Relaxed surfaces of Pt7Co3Ga2 (P-3m1)

Miller indices refer to the conventional cell with roughly a = 5.5 Å, c = 6.6 Å. A slab's termination, or an adsorbate's site, needn't be the most stable one. Unless it was free, the lattice is the bulk crystal's, which may come from another functional.

A (0001) slab (6 Co, 4 Ga and 14 Pt atoms), relaxed in RPBE:
24
Lattice="5.5156 0 0 -2.7578 4.7766 0 0 0 25.3662" pbc="T T F"
Ga 2.758 1.592 7.012
Pt 0 1.621 7.145
Pt -1.354 3.966 7.145
Pt 1.354 3.966 7.145
Pt 0 0 9.305
Co 2.758 0.09 9.286
Co 1.457 2.343 9.286
Co 4.059 2.343 9.286
Pt 1.393 0.804 11.504
Pt 4.123 0.804 11.504
Ga 0 3.184 11.47
Pt 2.758 3.168 11.504
Pt 0 1.608 13.862
Ga 2.758 1.592 13.896
Pt -1.365 3.972 13.862
Pt 1.365 3.972 13.862
Pt 0 0 16.061
Co -1.301 2.433 16.08
Co 1.301 2.433 16.08
Co 0 4.687 16.08
Pt 1.404 0.811 18.221
Pt 4.112 0.811 18.221
Pt 2.758 3.156 18.221
Ga 0 3.184 18.354

A (0001) slab with O added as an adsorbate (18 Co, 12 Ga, 1 O and 42 Pt atoms, net moment 0.8 μB), relaxed in RPBE with the first 36 atoms held:
73
Lattice="0 9.5533 0 -8.2734 4.7766 0 0 0 25.3662" pbc="T T F"
Ga -2.758 1.592 5.762
Ga -5.516 6.369 5.762
Ga 0 6.369 5.762
Pt 0 1.621 5.895
Pt -6.869 3.966 5.895
Pt -4.162 3.966 5.895
Pt -1.354 3.966 5.895
Pt -2.758 6.398 5.895
Pt -6.92 8.743 5.895
Pt -4.112 8.743 5.895
Pt -1.404 8.743 5.895
Pt -5.516 11.174 5.895
Co -4.059 2.343 8.036
Co -1.457 2.343 8.036
Co -5.516 4.867 8.036
Co 0 4.867 8.036
Co -6.817 7.12 8.036
Co -4.215 7.12 8.036
Co -1.301 7.12 8.036
Co -2.758 9.643 8.036
Co -6.972 11.897 8.036
Pt 0 0 8.055
Pt -2.758 4.777 8.055
Pt -5.516 9.553 8.055
Ga -5.516 3.184 10.22
Ga 0 3.184 10.22
Ga -2.758 7.961 10.22
Pt -1.393 0.804 10.254
Pt -2.758 3.168 10.254
Pt -6.881 5.581 10.254
Pt -4.151 5.581 10.254
Pt -1.365 5.581 10.254
Pt -5.516 7.945 10.254
Pt 0 7.945 10.254
Pt -6.908 10.357 10.254
Pt -4.123 10.357 10.254
Ga -2.758 1.592 12.617
Pt -6.89 3.978 12.63
Pt -4.156 3.977 12.609
Pt -1.359 3.977 12.609
Pt -8.267 6.388 12.609
Ga -5.516 6.369 12.631
Pt -2.758 6.374 12.63
Ga 0 6.369 12.631
Pt -4.124 8.742 12.609
Pt -1.392 8.742 12.609
Pt -6.899 8.755 12.63
Pt -5.522 11.164 12.609
Pt -0.051 0.03 14.841
Co -4.222 2.437 14.793
Co -1.294 2.437 14.793
Co -5.52 4.732 14.805
Pt -2.758 4.717 14.841
Co -6.931 7.191 14.805
Co -4.095 7.184 14.805
Co -1.42 7.184 14.805
Co -8.269 9.508 14.805
Co -2.758 9.455 14.793
Pt -5.464 9.583 14.841
Co -6.858 11.968 14.805
Pt -1.383 0.798 17
Ga -5.6 3.233 17.012
Pt -2.758 3.18 17
Pt -6.878 5.605 16.976
Pt -4.173 5.571 16.976
Pt -1.342 5.571 16.976
Pt -5.496 7.93 16.976
Ga -2.758 7.863 17.012
Pt -0.02 7.93 16.976
Ga -8.189 8.01 17.012
Pt -6.911 10.382 16.976
Pt -4.133 10.351 17
O -2.758 1.592 18.37

A (0001) slab with O added as an adsorbate (18 Co, 12 Ga, 1 O and 42 Pt atoms, net moment 0.3 μB), relaxed in RPBE with the first 36 atoms held:
73
Lattice="0 9.5533 0 -8.2734 4.7766 0 0 0 25.3662" pbc="T T F"
Ga -2.758 1.592 5.762
Ga -5.516 6.369 5.762
Ga 0 6.369 5.762
Pt 0 1.621 5.895
Pt -6.869 3.966 5.895
Pt -4.162 3.966 5.895
Pt -1.354 3.966 5.895
Pt -2.758 6.398 5.895
Pt -6.92 8.743 5.895
Pt -4.112 8.743 5.895
Pt -1.404 8.743 5.895
Pt -5.516 11.174 5.895
Co -4.059 2.343 8.036
Co -1.457 2.343 8.036
Co -5.516 4.867 8.036
Co 0 4.867 8.036
Co -6.817 7.12 8.036
Co -4.215 7.12 8.036
Co -1.301 7.12 8.036
Co -2.758 9.643 8.036
Co -6.972 11.897 8.036
Pt 0 0 8.055
Pt -2.758 4.777 8.055
Pt -5.516 9.553 8.055
Ga -5.516 3.184 10.22
Ga 0 3.184 10.22
Ga -2.758 7.961 10.22
Pt -1.393 0.804 10.254
Pt -2.758 3.168 10.254
Pt -6.881 5.581 10.254
Pt -4.151 5.581 10.254
Pt -1.365 5.581 10.254
Pt -5.516 7.945 10.254
Pt 0 7.945 10.254
Pt -6.908 10.357 10.254
Pt -4.123 10.357 10.254
Ga -2.758 1.593 12.629
Pt -0.016 1.609 12.603
Pt -6.881 3.972 12.599
Pt -4.147 3.982 12.634
Pt -1.368 3.982 12.634
Ga -5.516 6.358 12.641
Pt -2.758 6.378 12.632
Ga 0 6.358 12.641
Pt -6.908 8.749 12.599
Pt -4.122 8.73 12.607
Pt -1.393 8.73 12.607
Pt -5.5 11.163 12.603
Co -4.176 2.429 14.814
Co -1.339 2.429 14.814
Co -5.516 4.679 14.838
Co 0.001 4.679 14.838
Co -6.972 7.211 14.788
Pt -5.498 9.548 14.793
Co -2.758 9.5 14.802
Pt -0.018 9.548 14.793
Co -6.817 11.988 14.788
Pt -2.758 4.809 14.864
Co -4.059 7.188 14.86
Co -1.457 7.188 14.86
Pt -6.936 5.627 16.949
Pt -6.853 10.404 16.949
Pt -1.399 0.808 16.987
Pt -2.758 3.139 16.99
Pt -5.553 7.938 16.953
Pt -4.116 10.362 16.987
Pt -8.236 12.714 16.953
Ga -0.002 3.169 17.074
Pt -4.305 5.506 17.06
Pt -1.21 5.506 17.06
Ga -2.758 8.129 17.078
Ga -5.514 12.722 17.074
O -2.758 6.486 18.114

A (0001) slab with O added as an adsorbate (18 Co, 12 Ga, 1 O and 42 Pt atoms, net moment 0.1 μB), relaxed in RPBE with the first 36 atoms held:
73
Lattice="0 9.5533 0 -8.2734 4.7766 0 0 0 25.3662" pbc="T T F"
Ga -2.758 1.592 5.762
Ga -5.516 6.369 5.762
Ga 0 6.369 5.762
Pt 0 1.621 5.895
Pt -6.869 3.966 5.895
Pt -4.162 3.966 5.895
Pt -1.354 3.966 5.895
Pt -2.758 6.398 5.895
Pt -6.92 8.743 5.895
Pt -4.112 8.743 5.895
Pt -1.404 8.743 5.895
Pt -5.516 11.174 5.895
Co -4.059 2.343 8.036
Co -1.457 2.343 8.036
Co -5.516 4.867 8.036
Co 0 4.867 8.036
Co -6.817 7.12 8.036
Co -4.215 7.12 8.036
Co -1.301 7.12 8.036
Co -2.758 9.643 8.036
Co -6.972 11.897 8.036
Pt 0 0 8.055
Pt -2.758 4.777 8.055
Pt -5.516 9.553 8.055
Ga -5.516 3.184 10.22
Ga 0 3.184 10.22
Ga -2.758 7.961 10.22
Pt -1.393 0.804 10.254
Pt -2.758 3.168 10.254
Pt -6.881 5.581 10.254
Pt -4.151 5.581 10.254
Pt -1.365 5.581 10.254
Pt -5.516 7.945 10.254
Pt 0 7.945 10.254
Pt -6.908 10.357 10.254
Pt -4.123 10.357 10.254
Ga -2.753 1.595 12.635
Pt 0.001 1.611 12.618
Pt -6.874 3.974 12.601
Pt -4.147 3.972 12.617
Pt -1.364 3.972 12.622
Pt -2.755 6.382 12.617
Ga 0 6.364 12.635
Pt -6.911 8.747 12.618
Pt -4.121 8.743 12.601
Pt -1.389 8.748 12.609
Pt -5.512 11.159 12.609
Ga -5.513 6.368 12.654
Co -4.215 2.437 14.811
Co -1.297 2.431 14.845
Co -5.525 4.684 14.85
Pt -8.24 4.77 14.801
Pt -2.763 4.78 14.82
Co -4.061 7.219 14.85
Co -1.46 7.209 14.811
Co -8.27 9.461 14.845
Pt -5.493 9.528 14.801
Co -2.761 9.473 14.804
Co -6.827 11.984 14.804
Co -6.97 7.209 14.854
Pt -1.44 10.324 16.945
Pt -6.903 10.415 16.945
Pt -2.781 3.159 16.998
Pt -6.92 5.535 17.037
Pt -4.172 5.593 16.988
Pt -1.368 5.606 16.998
Pt -0.044 7.93 16.961
Pt -5.496 8.002 17.037
Pt -4.132 10.402 16.961
Ga -5.529 3.208 17.102
Ga -2.785 7.961 17.102
Ga -0.172 3.284 17.174
O -7.046 7.252 18.285

A (0001) slab (18 Co, 12 Ga and 42 Pt atoms), relaxed in RPBE with the first 36 atoms held:
72
Lattice="0 9.5533 0 -8.2734 4.7766 0 0 0 25.3662" pbc="T T F"
Ga -2.758 1.592 5.762
Ga -5.516 6.369 5.762
Ga 0 6.369 5.762
Pt 0 1.621 5.895
Pt -6.869 3.966 5.895
Pt -4.162 3.966 5.895
Pt -1.354 3.966 5.895
Pt -2.758 6.398 5.895
Pt -6.92 8.743 5.895
Pt -4.112 8.743 5.895
Pt -1.404 8.743 5.895
Pt -5.516 11.174 5.895
Co -4.059 2.343 8.036
Co -1.457 2.343 8.036
Co -5.516 4.867 8.036
Co 0 4.867 8.036
Co -6.817 7.12 8.036
Co -4.215 7.12 8.036
Co -1.301 7.12 8.036
Co -2.758 9.643 8.036
Co -6.972 11.897 8.036
Pt 0 0 8.055
Pt -2.758 4.777 8.055
Pt -5.516 9.553 8.055
Ga -5.516 3.184 10.22
Ga 0 3.184 10.22
Ga -2.758 7.961 10.22
Pt -1.393 0.804 10.254
Pt -2.758 3.168 10.254
Pt -6.881 5.581 10.254
Pt -4.151 5.581 10.254
Pt -1.365 5.581 10.254
Pt -5.516 7.945 10.254
Pt 0 7.945 10.254
Pt -6.908 10.357 10.254
Pt -4.123 10.357 10.254
Ga -2.758 1.592 12.642
Pt 0 1.608 12.612
Pt -6.881 3.973 12.613
Pt -4.15 3.973 12.612
Pt -1.365 3.973 12.612
Ga -5.516 6.369 12.646
Pt -2.758 6.384 12.613
Ga 0 6.369 12.646
Pt -6.908 8.749 12.613
Pt -4.123 8.749 12.612
Pt -1.392 8.749 12.612
Pt -5.516 11.161 12.612
Co -4.219 2.436 14.83
Co -1.297 2.436 14.83
Co -5.514 4.684 14.833
Co -0.002 4.684 14.833
Pt -8.27 4.775 14.812
Pt -2.758 4.781 14.812
Co -6.976 7.21 14.833
Co -4.057 7.213 14.833
Co -1.459 7.213 14.833
Co -2.758 9.458 14.83
Pt -5.519 9.551 14.812
Co -6.813 11.986 14.833
Pt -1.404 0.811 16.97
Pt -2.758 3.155 16.97
Pt -6.869 5.587 16.976
Pt -4.162 5.588 16.976
Pt -1.354 5.588 16.976
Pt -5.516 7.932 16.976
Pt 0 7.932 16.976
Pt -6.92 10.364 16.976
Pt -4.111 10.364 16.97
Ga -5.517 3.185 17.105
Ga -8.272 7.962 17.105
Ga -2.758 7.959 17.105
